Relaxed point defects in MgCa3Cu4N4 (P-4m2)

Each is one defect in a periodic cell, named by the atoms that it adds and removes. Nearby atoms may have rearranged, and its site needn't be the most stable one. Unless it was free, the lattice is the bulk crystal's, which may come from another functional.

One N vacancy (Ca24Cu32Mg8N31, charge -1), relaxed in r2SCAN:
95
Lattice="7.2757 7.2757 0 -7.2757 7.2757 0 0 0 13.0057" pbc="T T T"
Mg -0.004 3.641 0.003
Mg -0.002 7.276 0.003
Mg 7.272 7.274 0.005
Mg -0.003 10.913 0.003
N -0.002 1.821 1.297
N -3.64 5.456 1.295
N -0.002 5.457 1.301
N 3.636 5.459 1.295
N -3.64 9.094 1.295
N -0.002 9.095 1.302
N 3.636 9.094 1.294
N -0.001 12.731 1.301
Cu 1.818 1.82 1.441
Cu -1.821 5.459 1.449
Cu 5.455 5.455 1.448
Cu 5.455 9.095 1.438
Cu -5.458 5.459 1.458
Cu 1.817 5.454 1.458
Cu -1.821 9.094 1.456
Cu 1.818 9.095 1.453
Ca 0.003 0.005 3.104
Ca -3.632 3.639 3.105
Ca 0.004 3.634 3.105
Ca 3.631 3.636 3.11
Ca -3.643 7.279 3.11
Ca 0.003 7.272 3.11
Ca 3.644 7.275 3.105
Ca 0.002 10.917 3.109
Cu -1.811 1.82 4.824
N -1.812 3.64 4.783
N 1.811 3.643 4.782
Cu -5.455 5.456 4.795
Cu -1.822 5.459 4.801
Cu 1.822 5.46 4.794
Cu 5.454 5.456 4.802
N -5.463 7.273 4.781
N -1.82 7.278 4.802
N 1.822 7.277 4.793
N 5.462 7.275 4.784
Cu -1.825 9.094 4.782
Cu 1.826 9.095 4.793
N -1.82 10.912 4.802
N 1.819 10.914 4.793
Cu 1.804 1.82 4.863
Ca 0 0.021 6.512
Ca -0.002 3.617 6.511
Ca 3.624 3.627 6.519
Ca -3.65 7.287 6.518
Ca 0.003 7.285 6.51
Ca 3.645 7.291 6.515
Ca 0.003 10.904 6.51
Ca 3.644 10.899 6.514
Cu 1.775 1.822 8.129
Cu -1.816 5.435 8.206
Cu 1.816 5.432 8.212
Cu -5.457 5.48 8.212
N -3.636 5.457 8.204
N 0.001 5.451 8.2
N 3.637 5.458 8.205
Cu 5.458 5.48 8.206
N -3.625 9.094 8.223
Cu -1.812 9.096 8.25
N 0.002 9.096 8.211
Cu 1.815 9.098 8.197
N 3.629 9.096 8.186
N 0.001 12.735 8.199
Cu -1.772 1.816 8.281
Ca 0.004 0.019 9.893
Ca -3.623 3.63 9.879
Ca 0.003 3.617 9.896
Ca -3.648 7.291 9.882
Ca 0.002 7.286 9.896
Ca 3.65 7.285 9.88
Ca -3.647 10.898 9.884
Ca -0.001 10.904 9.896
Cu -1.805 1.82 11.511
Cu 1.804 1.821 11.538
Cu 1.819 5.459 11.55
Cu -5.458 5.457 11.55
Cu -1.819 5.459 11.553
Cu -1.821 9.095 11.552
Cu 1.825 9.095 11.561
Cu -1.817 12.732 11.553
N -1.814 3.641 11.719
N 1.808 3.64 11.715
N -5.467 7.277 11.715
N -1.821 7.275 11.722
N 1.818 7.277 11.713
N 5.462 7.275 11.719
N -1.819 10.916 11.721
N 1.817 10.914 11.712
Mg -3.635 3.637 13.002
Mg 3.636 3.64 13.003
Mg -3.641 7.274 13.004
Mg 3.642 7.277 13

One Ca vacancy (Ca23Cu32Mg8N32, charge -2), relaxed in r2SCAN:
95
Lattice="7.2757 7.2757 0 -7.2757 7.2757 0 0 0 13.0057" pbc="T T T"
Mg 3.637 3.636 0.009
Mg -3.64 7.273 0.028
Mg 0 7.274 0.007
Mg 3.639 7.274 0.026
Mg 3.638 10.912 0.007
Mg -7.274 7.274 0.154
N 0.001 1.941 1.12
N 0.001 12.607 1.12
N -3.644 5.456 1.314
N 0.001 5.478 1.293
N 3.645 5.457 1.314
N -3.644 9.09 1.313
N 0.001 9.069 1.294
N 3.646 9.09 1.312
Cu -1.794 1.826 1.422
Cu 1.796 1.825 1.423
Cu -1.794 12.722 1.421
Cu 1.796 12.722 1.422
Cu -1.822 5.465 1.475
Cu 1.823 5.466 1.477
Cu -1.822 9.081 1.475
Cu 1.824 9.081 1.477
Ca 0.004 3.504 3.078
Ca -3.633 3.635 3.094
Ca -3.742 7.274 3.142
Ca 0.002 7.273 3.092
Ca 3.749 7.275 3.143
Ca -3.633 10.91 3.093
Ca 0.005 11.044 3.077
Cu -1.802 5.45 4.748
Cu 1.804 5.449 4.742
Cu -1.803 9.099 4.747
Cu 1.806 9.098 4.742
N -1.802 3.626 4.771
N 1.812 3.626 4.773
Cu -5.446 5.482 4.806
Cu 5.445 5.482 4.811
N -1.797 7.274 4.787
N 1.796 7.274 4.79
Cu -5.444 9.065 4.805
Cu 5.446 9.066 4.811
N -1.802 10.922 4.77
N 1.811 10.921 4.774
N -5.283 7.274 5.036
N 5.286 7.274 5.035
Ca -0.001 14.548 6.407
Ca -3.638 3.638 6.473
Ca 0.003 3.629 6.464
Ca 3.637 3.637 6.474
Ca -3.544 7.272 6.541
Ca -0.003 7.273 6.472
Ca 3.548 7.271 6.538
Ca 0.002 10.918 6.463
Cu -1.819 1.821 8.204
N 0.001 1.808 8.191
Cu 1.821 1.82 8.206
N -3.632 5.442 8.222
Cu -1.814 5.438 8.229
Cu 1.816 5.438 8.23
N 3.634 5.443 8.222
N 0.001 5.451 8.193
N -3.632 9.105 8.22
Cu -1.814 9.109 8.229
N 0.001 9.096 8.193
Cu 1.816 9.109 8.23
N 3.634 9.104 8.22
Cu -1.819 12.726 8.205
N 0.001 12.738 8.191
Cu 1.821 12.726 8.206
Ca -3.635 3.634 9.908
Ca 0.004 3.616 9.892
Ca -7.272 7.273 9.929
Ca -3.654 7.274 9.924
Ca 0.003 7.273 9.903
Ca 3.66 7.274 9.925
Ca -3.635 10.912 9.907
Ca 0.003 10.931 9.893
Cu -1.825 5.461 11.53
Cu 1.829 5.461 11.53
Cu -1.827 9.087 11.531
Cu 1.829 9.087 11.529
Cu -1.816 1.818 11.571
Cu -5.456 9.094 11.569
Cu -1.815 12.73 11.572
Cu 1.818 12.73 11.569
N -1.827 3.647 11.67
N 1.824 3.647 11.669
N -5.448 7.274 11.726
N -1.819 7.274 11.706
N 1.815 7.274 11.706
N 5.445 7.274 11.724
N -1.827 10.901 11.67
N 1.824 10.901 11.67
Mg 0.001 3.698 12.976
Mg 0 10.849 12.976

One Mg vacancy (Ca24Cu32Mg7N32, charge -2), relaxed in r2SCAN:
95
Lattice="7.2757 7.2757 0 -7.2757 7.2757 0 0 0 13.0057" pbc="T T T"
Mg 3.636 3.636 0.005
Mg 3.636 10.913 0.005
Mg -0.002 3.638 0.063
Mg -0.002 10.913 0.062
N -3.647 5.456 1.286
N -0.002 5.522 1.304
N 3.644 5.455 1.286
N -0.001 9.028 1.305
N -3.647 9.094 1.289
N 3.644 9.094 1.288
Cu -1.792 1.835 1.406
Cu 1.79 1.835 1.408
Cu -1.827 5.486 1.434
Cu 1.824 5.486 1.432
Cu -1.826 9.064 1.432
Cu 1.824 9.064 1.432
Cu -1.793 12.715 1.406
Cu 1.79 12.715 1.409
N -0.002 2.1 1.566
N -0.002 12.45 1.566
Ca 0 0 2.914
Ca -3.633 3.639 3.087
Ca -3.658 7.274 3.059
Ca 0.002 7.275 3.09
Ca 3.664 7.274 3.058
Ca -3.635 10.913 3.087
Ca 0.004 3.746 3.156
Ca 0.004 10.802 3.158
Cu -1.813 1.818 4.783
Cu 1.814 1.819 4.782
N -1.827 3.641 4.83
N 1.831 3.641 4.83
Cu -1.839 5.46 4.805
Cu 1.841 5.46 4.805
N -5.474 7.276 4.758
N -1.826 7.275 4.799
N 1.826 7.275 4.8
N 5.473 7.275 4.761
Cu -1.84 9.09 4.806
Cu 1.842 9.091 4.805
N -1.828 10.909 4.829
N 1.832 10.909 4.831
Cu -1.813 12.732 4.783
Cu 1.814 12.732 4.78
Ca 0 0 6.494
Ca -3.636 3.638 6.494
Ca -0.001 3.612 6.518
Ca 3.638 3.639 6.494
Ca -3.662 7.273 6.474
Ca 0 7.274 6.493
Ca 3.659 7.273 6.475
Ca -0.001 10.937 6.517
N 0.001 1.799 8.237
N -3.633 5.443 8.175
Cu -1.814 5.431 8.192
N 0.001 5.447 8.194
Cu 1.815 5.431 8.192
N 3.634 5.443 8.176
Cu -5.456 5.459 8.219
Cu 5.457 5.459 8.218
Cu -5.456 9.091 8.218
N -3.633 9.107 8.174
Cu -1.814 9.119 8.191
N 0.001 9.103 8.195
Cu 1.815 9.119 8.192
N 3.634 9.107 8.174
Cu 5.457 9.091 8.218
N 0.001 12.751 8.236
Ca -3.518 7.276 9.847
Ca 3.524 7.276 9.846
Ca -3.635 3.636 9.925
Ca 0.002 3.614 9.948
Ca -0.001 7.274 9.907
Ca -3.636 10.912 9.925
Ca 0.002 10.937 9.949
Ca -7.275 7.274 10.09
N -5.165 7.275 11.43
N 5.163 7.275 11.43
Cu -1.788 5.447 11.57
Cu 1.789 5.447 11.57
Cu -5.437 5.484 11.591
Cu 5.438 5.485 11.592
Cu -5.437 9.066 11.592
Cu -1.788 9.103 11.571
Cu 1.789 9.103 11.57
Cu 5.438 9.065 11.593
N -1.809 3.628 11.735
N 1.804 3.627 11.736
N -1.76 7.275 11.682
N 1.757 7.275 11.681
N -1.809 10.922 11.734
N 1.804 10.922 11.736
Mg -3.638 7.275 12.947
Mg 3.636 7.275 12.947
Mg -0.001 7.275 13.003

One interstitial N atom (Ca24Cu32Mg8N33, charge +1), loosely relaxed in r2SCAN:
97
Lattice="7.2757 7.2757 0 -7.2757 7.2757 0 0 0 13.0057" pbc="T T T"
Mg 3.632 3.652 -0.001
Mg 3.62 7.22 0.038
Mg -3.619 7.265 0.005
Mg -0.005 10.896 0.002
Mg -0.002 14.324 0.018
N -0.34 2.39 1.048
Cu -2.092 2.104 1.136
N 3.639 5.416 1.324
N -3.632 5.475 1.314
N 0.006 5.58 1.31
N -3.589 9.149 1.29
N -0.023 9.105 1.296
Cu -1.809 9.066 1.424
Cu 1.761 9.078 1.426
N 0.005 12.603 1.351
Cu -1.811 5.452 1.481
Cu 1.823 5.458 1.482
N 3.528 8.908 1.469
Cu -1.819 12.665 1.48
Cu 1.829 12.687 1.486
N 0.2 1.307 1.577
Cu -5.297 8.821 1.591
Ca 0.032 3.633 3.095
Ca 0.029 7.27 3.124
Ca 0.003 10.835 3.132
Ca -3.615 10.891 3.123
Ca 3.622 10.871 3.12
Ca -3.576 7.204 3.167
Ca 3.67 7.211 3.157
Ca 0.043 14.297 3.248
Cu -1.772 1.771 4.801
N -1.815 3.589 4.769
N 1.802 3.595 4.778
Cu -1.784 5.41 4.787
Cu 1.835 5.416 4.803
N -1.769 7.231 4.826
N 1.853 7.236 4.826
Cu -5.439 9.044 4.764
Cu -1.804 9.052 4.827
Cu 1.837 9.054 4.834
N -1.828 10.868 4.829
N 1.818 10.87 4.817
Cu -5.408 5.407 4.856
N -5.384 7.224 4.89
N 5.494 7.228 4.853
Cu -1.821 12.682 4.861
Ca -3.612 3.613 6.506
Ca 0.006 3.618 6.487
Ca -3.593 7.257 6.535
Ca 0.022 7.251 6.515
Ca 3.657 7.252 6.525
Ca -3.653 10.884 6.517
Ca 0.005 10.897 6.527
Ca -7.243 7.259 6.555
N 0.008 1.808 8.202
N -3.629 5.445 8.207
Cu -1.809 5.447 8.231
N 0.01 5.442 8.194
N 3.646 5.447 8.219
Cu -5.449 5.454 8.229
Cu 1.828 5.453 8.223
Cu -5.449 9.077 8.225
N -3.632 9.086 8.218
Cu -1.812 9.088 8.223
N 0.008 9.087 8.216
Cu 1.826 9.077 8.208
N 3.645 9.075 8.201
Cu 5.464 9.075 8.213
Cu -1.811 12.725 8.23
N 0.008 12.725 8.234
Ca -0.008 0.009 9.925
Ca 0.007 3.622 9.852
Ca -3.648 7.283 9.905
Ca 0.011 7.28 9.897
Ca 3.661 7.284 9.915
Ca -3.624 10.91 9.898
Ca 0.001 10.912 9.908
Ca 3.634 10.9 9.864
Cu -5.455 5.476 11.541
Cu -1.839 5.504 11.463
Cu 1.847 5.482 11.529
Cu -1.816 9.117 11.533
Cu -1.81 1.849 11.575
Cu 1.794 1.837 11.589
N -1.839 3.694 11.581
Cu 5.445 5.474 11.571
Cu 1.842 9.107 11.576
N 1.829 3.663 11.666
N -1.828 7.305 11.705
N 1.829 7.291 11.716
N -1.823 10.932 11.706
N 1.818 10.933 11.677
N -5.478 7.29 11.753
N 5.472 7.296 11.788
Mg -3.671 3.795 12.929
Mg 0.004 4.001 12.852
Mg -0.012 7.311 13.003

One interstitial N atom (Ca24Cu32Mg8N33, charge -1), relaxed in r2SCAN:
97
Lattice="7.2757 7.2757 0 -7.2757 7.2757 0 0 0 13.0057" pbc="T T T"
Mg -0.015 7.27 0.004
Mg 3.628 7.266 0.007
Mg -0.017 10.914 0.004
Mg 3.63 10.917 0.005
N -0.051 1.818 0.996
N -3.613 9.091 0.998
Cu 1.804 1.817 1.213
N -3.649 5.456 1.289
N -0.012 5.452 1.286
N 3.626 5.452 1.29
N -0.015 9.093 1.315
N 3.629 9.092 1.32
N -0.012 12.73 1.288
Cu -1.84 9.088 1.407
Cu 5.454 9.091 1.401
Cu 1.807 5.445 1.461
Cu -1.83 5.457 1.491
Cu 5.445 5.454 1.491
Cu 1.807 9.096 1.466
Cu 1.808 12.732 1.461
N 1.807 1.819 3.075
Ca 0.103 3.537 3.124
Ca 3.511 3.536 3.126
Ca -3.641 3.652 3.103
Ca -0.018 7.255 3.102
Ca 3.636 7.258 3.103
Ca -7.174 7.372 3.125
Ca -3.766 7.372 3.127
Ca -0.016 10.928 3.103
Cu -1.829 5.456 4.735
Cu 5.446 5.456 4.735
Cu 1.807 9.092 4.745
N -1.832 3.636 4.791
Cu 1.805 5.455 4.83
N -1.829 7.276 4.792
N 1.806 7.277 4.796
N 5.442 7.276 4.792
Cu -1.828 9.093 4.768
Cu 5.44 9.093 4.775
N -1.825 10.911 4.793
N 1.804 10.906 4.798
Cu 1.803 12.727 4.832
Cu 1.803 1.817 4.967
N 1.807 3.677 5.148
N -5.47 7.23 5.141
Ca -0.075 3.656 6.548
Ca -3.589 7.256 6.545
Ca -0.013 7.27 6.489
Ca 3.625 7.268 6.487
Ca 7.204 7.252 6.546
Ca -3.585 10.927 6.548
Ca -0.014 10.913 6.49
Ca 3.627 10.915 6.488
N -0.014 1.816 8.243
Cu 1.81 1.819 8.179
N -3.645 5.436 8.226
N -0.01 5.471 8.222
Cu 1.812 5.477 8.235
N 3.632 5.475 8.226
N -3.641 9.091 8.244
Cu -1.822 9.088 8.23
N -0.006 9.092 8.184
Cu 1.811 9.094 8.205
N 3.627 9.09 8.185
Cu 5.443 9.085 8.22
N -0.011 12.712 8.223
Cu 1.81 12.708 8.236
Cu -1.827 5.456 8.269
Cu 5.449 5.459 8.269
Ca -0.001 0.002 9.908
Ca -0.002 3.63 9.906
Ca 3.618 3.633 9.905
Ca -3.658 7.275 9.906
Ca 0.001 7.283 9.907
Ca 3.618 7.288 9.909
Ca 0 10.901 9.908
Ca 3.618 10.896 9.907
Cu -1.832 5.456 11.508
Cu 1.81 5.464 11.547
Cu 5.444 5.455 11.509
Cu -1.826 9.092 11.538
Cu 1.805 12.72 11.547
Cu 1.809 1.816 11.575
Cu 1.81 9.092 11.57
Cu 5.44 9.092 11.553
N -1.85 3.643 11.675
N 1.806 3.648 11.661
N -5.469 7.26 11.663
N -1.81 7.268 11.678
N 1.809 7.278 11.723
N 5.425 7.267 11.677
N -1.81 10.917 11.677
N 1.808 10.906 11.723
Mg -0.04 3.685 12.966
Mg 3.656 3.68 12.969
Mg -3.62 7.227 12.968
Mg -0.039 14.499 12.969

One interstitial N atom (Ca24Cu32Mg8N33, charge -3), relaxed in r2SCAN:
97
Lattice="7.2757 7.2757 0 -7.2757 7.2757 0 0 0 13.0057" pbc="T T T"
Mg -3.641 3.645 0.013
Mg -0.003 3.641 0.034
Mg 3.635 3.643 0.014
Mg -3.64 7.27 0.015
Mg -0.003 7.271 0.009
Mg 3.633 7.269 0.014
Mg 7.273 7.272 0.036
Mg -0.003 10.92 0.009
N -0.004 1.82 1.23
N -3.64 5.457 1.283
N -0.003 5.472 1.259
N 3.633 5.457 1.282
N -3.636 9.094 1.258
N -0.004 9.097 1.276
N 3.628 9.095 1.257
N -0.003 12.715 1.261
Cu 1.818 1.819 1.427
Cu -1.818 9.095 1.438
Cu 1.812 9.098 1.437
Cu 5.451 9.094 1.424
Cu -1.816 5.436 1.469
Cu 1.81 5.434 1.47
Cu -5.464 5.479 1.472
Cu 5.457 5.477 1.468
Ca -3.585 7.288 3.136
Ca 0 7.253 3.129
Ca 3.583 7.289 3.132
Ca -3.587 10.9 3.135
Ca 0 10.935 3.132
Ca 3.585 10.9 3.133
Ca -0.003 0.121 3.258
Ca -0.003 3.516 3.26
N -0.001 1.816 4.803
N -2.063 3.695 4.812
N 2.063 3.695 4.819
Cu -5.434 5.439 4.799
Cu 5.429 5.438 4.803
Cu -1.844 5.474 4.804
Cu 1.841 5.473 4.798
N -5.211 7.216 4.821
N 5.21 7.216 4.811
N -1.747 7.286 4.808
N 1.747 7.286 4.806
Cu -5.325 9.093 4.806
Cu -1.818 9.093 4.797
Cu 1.817 9.093 4.796
Cu 5.323 9.093 4.81
N -1.749 10.901 4.808
N 1.749 10.901 4.806
Ca 0.002 0.115 6.379
Ca 0.001 3.522 6.377
Ca -3.577 7.287 6.493
Ca 0 7.26 6.484
Ca 3.576 7.286 6.49
Ca -3.579 10.902 6.493
Ca -0.001 10.93 6.483
Ca 3.578 10.903 6.491
Cu -1.814 5.435 8.199
Cu 1.816 5.436 8.2
Cu -5.459 5.477 8.2
N -3.636 5.457 8.243
N 0.001 5.461 8.243
N 3.638 5.459 8.243
Cu 5.46 5.479 8.199
Cu -1.814 9.098 8.245
N 0.001 9.097 8.223
Cu 1.815 9.097 8.243
Cu 5.454 9.094 8.247
N 0.001 12.725 8.244
N 0.001 1.819 8.309
Cu -5.453 9.093 8.253
N -3.631 9.094 8.265
N 3.632 9.094 8.263
Ca -3.636 3.646 9.909
Ca 0.002 3.643 9.901
Ca 3.638 3.647 9.909
Ca -3.637 7.267 9.91
Ca 0.003 7.266 9.903
Ca 3.639 7.268 9.909
Ca 0.003 10.924 9.905
Ca 0.002 14.545 9.9
Cu -1.817 9.095 11.549
Cu 1.816 9.095 11.549
Cu -5.456 5.457 11.563
Cu -1.82 5.457 11.563
Cu 1.819 5.456 11.563
Cu 5.454 5.457 11.563
Cu -5.452 9.094 11.561
Cu 5.451 9.094 11.563
N -1.827 3.639 11.708
N 1.819 3.639 11.71
N -5.456 7.274 11.711
N -1.82 7.277 11.704
N 1.813 7.277 11.703
N 5.447 7.274 11.709
N -1.82 10.913 11.703
N 1.812 10.913 11.704

One interstitial N atom (Ca24Cu32Mg8N33, charge -2, atomic moments summing to 0.7 μB), relaxed in r2SCAN:
97
Lattice="7.2757 7.2757 0 -7.2757 7.2757 0 0 0 13.0057" pbc="T T T"
Mg -3.642 3.643 0.008
Mg -0.002 3.637 0.029
Mg 3.636 3.642 0.01
Mg -3.638 7.27 0.011
Mg -0.003 7.269 0.007
Mg 3.632 7.27 0.009
Mg 7.273 7.274 0.029
Mg -0.003 10.921 0.006
N -0.004 1.819 1.242
N -3.64 5.457 1.287
N -0.003 5.465 1.272
N 3.634 5.457 1.286
N -3.635 9.094 1.272
N -0.003 9.096 1.284
N 3.628 9.094 1.269
N -0.003 12.722 1.273
Cu -5.456 9.094 1.428
Cu -1.817 9.095 1.438
Cu 1.811 9.097 1.437
Cu 5.449 9.093 1.425
Cu -1.816 5.433 1.468
Cu 1.811 5.433 1.469
Cu -5.463 5.48 1.47
Cu 5.457 5.479 1.468
Ca -3.581 7.281 3.115
Ca 0 7.253 3.115
Ca 3.582 7.283 3.112
Ca -3.582 10.908 3.114
Ca 0 10.936 3.117
Ca 3.583 10.906 3.112
Ca -0.002 0.11 3.221
Ca -0.001 3.528 3.223
N 0 1.817 4.798
N -2.068 3.685 4.809
N 2.068 3.686 4.815
Cu -5.445 5.45 4.797
Cu -1.832 5.466 4.801
Cu 1.83 5.465 4.798
Cu 5.442 5.45 4.801
N -5.208 7.23 4.815
N 5.207 7.23 4.809
N -1.754 7.283 4.806
N 1.753 7.283 4.805
Cu -5.356 9.095 4.802
Cu -1.794 9.096 4.797
Cu 1.792 9.096 4.794
Cu 5.356 9.095 4.806
N -1.755 10.908 4.807
N 1.754 10.908 4.805
Ca 0.001 0.105 6.405
Ca 0.001 3.532 6.404
Ca -3.577 7.281 6.508
Ca -0.001 7.256 6.496
Ca 3.574 7.28 6.505
Ca -3.579 10.908 6.509
Ca -0.001 10.933 6.495
Ca 3.576 10.91 6.506
Cu -1.815 5.433 8.202
Cu 1.815 5.433 8.203
Cu -5.459 5.479 8.203
N -3.637 5.457 8.24
N 0 5.453 8.235
N 3.637 5.458 8.241
Cu 5.46 5.48 8.203
Cu -1.814 9.097 8.244
N 0 9.096 8.221
Cu 1.815 9.097 8.242
N 3.632 9.093 8.249
Cu 5.453 9.092 8.245
N 0 12.732 8.236
N 0 1.818 8.297
Cu -5.452 9.092 8.25
N -3.631 9.093 8.252
Ca -3.637 3.643 9.918
Ca 0.002 3.637 9.91
Ca 3.639 3.644 9.919
Ca -7.274 7.274 9.91
Ca -3.636 7.269 9.92
Ca 0.002 7.265 9.911
Ca 3.638 7.27 9.918
Ca 0.002 10.924 9.913
Cu -5.457 5.457 11.565
Cu -1.819 5.456 11.565
Cu 1.818 5.455 11.565
Cu 5.455 5.457 11.565
Cu -5.451 9.093 11.562
Cu -1.815 9.094 11.553
Cu 1.814 9.094 11.552
Cu 5.45 9.093 11.564
N -1.826 3.638 11.71
N 1.819 3.638 11.712
N -5.455 7.274 11.712
N -1.82 7.275 11.706
N 1.812 7.275 11.705
N 5.447 7.273 11.71
N -1.82 10.913 11.706
N 1.812 10.913 11.706

One interstitial Ca atom (Ca25Cu32Mg8N32, charge +2), relaxed in r2SCAN:
97
Lattice="7.2757 7.2757 0 -7.2757 7.2757 0 0 0 13.0057" pbc="T T T"
Mg 7.063 7.087 0.026
Mg 3.61 7.287 0.001
Mg 0.011 10.882 0
Mg -3.456 11.087 0.005
N -3.641 5.401 1.306
N -0.012 5.496 1.311
N 3.635 5.501 1.312
N -0.027 9.083 1.295
N 3.647 9.088 1.296
N -0.012 12.669 1.318
N 0.053 1.789 1.429
Cu 1.812 5.42 1.438
Cu -5.463 5.473 1.436
N -3.711 9.1 1.424
Cu 1.81 9.088 1.424
Cu -1.796 1.81 1.491
Cu -1.826 5.45 1.486
Cu -1.861 9.087 1.489
Cu -1.826 12.719 1.488
Cu -5.462 9.085 2.421
Ca -3.576 7.193 3.147
Ca 0.004 7.292 3.111
Ca 3.626 7.294 3.113
Ca 0.003 10.876 3.114
Ca 3.625 10.881 3.112
Ca -0.071 3.701 3.151
Ca 3.698 3.708 3.155
Ca -0.069 14.461 3.161
N -1.839 3.631 4.818
N 1.81 3.629 4.815
Cu -1.823 5.45 4.819
Cu 1.811 5.451 4.777
N -5.461 7.269 4.817
N -1.81 7.268 4.819
N 1.814 7.266 4.791
N 5.434 7.267 4.824
Cu -5.46 9.087 4.78
Cu -1.816 9.088 4.804
Cu 1.816 9.087 4.796
Cu 5.438 9.087 4.805
N -1.807 10.908 4.824
N 1.813 10.907 4.794
Cu -1.823 12.725 4.829
Cu 1.812 12.722 4.779
Ca -0.011 3.628 6.495
Ca -3.639 7.26 6.493
Ca 0.001 7.275 6.496
Ca 3.624 7.274 6.498
Ca -3.641 10.908 6.497
Ca 0.003 10.894 6.499
Ca 3.625 10.892 6.496
Ca -0.01 14.539 6.5
N -0.002 1.808 8.176
N -3.638 5.429 8.174
Cu -1.819 5.444 8.173
N -0.001 5.459 8.175
Cu 1.818 5.456 8.192
N 3.638 5.462 8.181
Cu -5.457 9.082 8.221
N -3.639 9.084 8.169
Cu -1.818 9.085 8.222
N -0.002 9.085 8.209
Cu 1.817 9.082 8.202
N 3.636 9.082 8.211
Cu 5.452 9.079 8.229
Cu -1.819 12.724 8.173
N -0.002 12.707 8.184
Cu 1.818 12.712 8.192
Ca -0.073 3.688 9.847
Ca -3.555 7.199 9.841
Ca -3.562 10.971 9.85
Ca 0.029 7.272 9.888
Ca 3.614 7.272 9.892
Ca 0.023 10.895 9.892
Ca 3.609 10.896 9.888
Ca -0.068 14.476 9.858
Cu -5.444 9.083 10.573
Cu -1.818 5.447 11.506
Cu 1.813 5.415 11.514
Cu -5.451 5.481 11.515
Cu -1.819 12.723 11.518
Cu -1.796 1.81 11.559
N 1.812 3.567 11.58
N -5.429 7.33 11.582
Cu -1.845 9.083 11.556
Cu 1.815 9.085 11.577
N -1.876 3.633 11.686
N 1.816 7.249 11.703
N -1.769 7.26 11.685
N 5.406 7.263 11.694
N -1.779 10.907 11.689
N 1.808 10.922 11.702
Ca 1.806 1.81 13
Mg -0.199 3.825 12.998
Mg -3.461 7.073 12.987
Mg 0.013 7.286 13.004
Mg 3.61 10.885 13.003

One interstitial Cu atom (Ca24Cu33Mg8N32, charge +1), relaxed in r2SCAN:
97
Lattice="7.2757 7.2757 0 -7.2757 7.2757 0 0 0 13.0057" pbc="T T T"
Mg 3.621 3.622 0.004
Mg -3.63 3.65 0.005
Mg -3.536 7.304 0.009
Mg 0.001 7.273 -0.001
Mg -0.019 10.849 0.018
Mg 6.563 6.761 0.094
N 0.094 1.881 1.336
N -3.67 5.475 1.289
N -0.016 5.456 1.286
N 3.607 5.456 1.309
N 0.03 9.054 1.309
N 3.684 9.106 1.299
Cu -1.761 1.796 1.409
Cu -1.839 5.458 1.42
N -3.605 9.121 1.356
Cu 1.854 9.08 1.433
N -0.079 12.556 1.405
Cu 1.767 12.747 1.411
Cu 1.798 5.428 1.485
Cu -1.789 9.12 1.502
Cu -1.897 12.581 1.665
Cu 1.907 1.943 1.855
Ca -3.634 3.653 3.104
Ca -0.033 3.7 3.133
Ca -3.592 7.242 3.12
Ca 0.018 7.265 3.103
Ca 3.654 7.297 3.104
Ca 0.029 14.514 3.117
Ca 0.044 10.842 3.152
Ca -3.607 10.941 3.189
Cu 1.817 1.826 4.654
Cu -1.794 1.821 4.778
N -1.823 3.638 4.797
N 1.815 3.643 4.842
Cu -5.442 5.46 4.779
Cu -1.804 5.458 4.818
Cu 1.825 5.463 4.771
N -5.439 7.282 4.802
N -1.798 7.276 4.803
N 1.844 7.28 4.791
N 5.49 7.279 4.784
Cu -1.794 9.094 4.8
Cu 1.842 9.097 4.803
N 1.842 10.918 4.819
Cu -1.786 12.733 4.763
N -1.795 10.914 4.851
Ca -3.627 3.648 6.495
Ca 0.017 3.626 6.503
Ca 3.638 3.646 6.499
Ca -7.249 7.298 6.506
Ca -3.638 7.289 6.487
Ca 0.021 7.291 6.492
Ca 3.664 7.288 6.476
Ca 0.018 10.945 6.519
Cu -1.808 1.828 8.24
N 0.014 1.823 8.212
Cu -5.445 5.482 8.221
N -3.627 5.452 8.193
Cu -1.809 5.458 8.169
N 0.008 5.468 8.184
Cu 1.825 5.479 8.194
N 3.645 5.485 8.16
Cu 5.466 5.498 8.237
N -3.621 9.099 8.157
Cu -1.802 9.109 8.218
N 0.014 9.118 8.2
Cu 1.829 9.117 8.196
N 3.649 9.12 8.188
N 0.011 12.766 8.23
Cu -5.438 9.091 8.343
Ca 3.676 3.675 9.826
Ca -0.003 0.018 9.931
Ca -3.635 3.647 9.901
Ca -0.014 3.679 9.882
Ca -3.535 7.248 9.859
Ca 0.01 7.291 9.896
Ca 3.558 7.316 9.858
Ca 0.038 10.927 9.908
Cu -5.307 9.192 11.137
Cu 5.342 5.399 11.38
Cu 1.835 5.489 11.503
Cu -1.821 9.082 11.522
N 1.841 3.674 11.645
Cu -1.797 5.437 11.575
Cu -5.442 5.521 11.587
N 5.231 7.219 11.612
N -5.242 7.365 11.594
Cu 1.803 9.137 11.575
Cu 5.432 9.06 11.56
N -1.794 3.61 11.718
N -1.779 7.263 11.704
N 1.769 7.309 11.698
N -1.813 10.893 11.693
N 1.812 10.965 11.729
Mg 0.042 3.671 12.979
Mg 3.522 7.263 12.992
Cu -6.209 8.189 12.994
